Relaxed crystal structures

Sr2ZnIn3 (Cm), relaxed in r2SCAN:
{"group": "Cm", "cell": {"a": 11.682, "b": 4.949, "c": 8.077, "beta": 133.8}, "sites": [["Sr", "2a", 0, 0, 0], ["Sr", "2a", 0.0869, 0, 0.5862], ["Zn", "2a", 0.3737, 0, 0.5573], ["In", "2a", 0.3812, 0, 0.1962], ["In", "2a", 0.6915, 0, 0.9883], ["In", "2a", 0.7158, 0, 0.4058]]}

LiCa2Ga3 (Cm), relaxed in r2SCAN:
{"group": "Cm", "cell": {"a": 10.822, "b": 4.393, "c": 7.373, "beta": 131.89}, "sites": [["Li", "2a", 0, 0, 0], ["Ca", "2a", 0.2827, 0, 0.612], ["Ca", "2a", 0.3815, 0, 0.209], ["Ga", "2a", 0.6584, 0, 0.8118], ["Ga", "2a", 0.6772, 0, 0.21], ["Ga", "2a", 0.9885, 0, 0.608]]}

Na2ZnGe3 (Cm), relaxed in r2SCAN:
{"group": "Cm", "cell": {"a": 10.284, "b": 4.466, "c": 7.288, "beta": 134.14}, "sites": [["Na", "2a", 0, 0, 0], ["Na", "2a", 0.5001, 0, 0.6363], ["Zn", "2a", 0.6703, 0, 0.4036], ["Ge", "2a", 0.1746, 0, 0.5808], ["Ge", "2a", 0.3206, 0, 0.0387], ["Ge", "2a", 0.8189, 0, 0.2315]]}
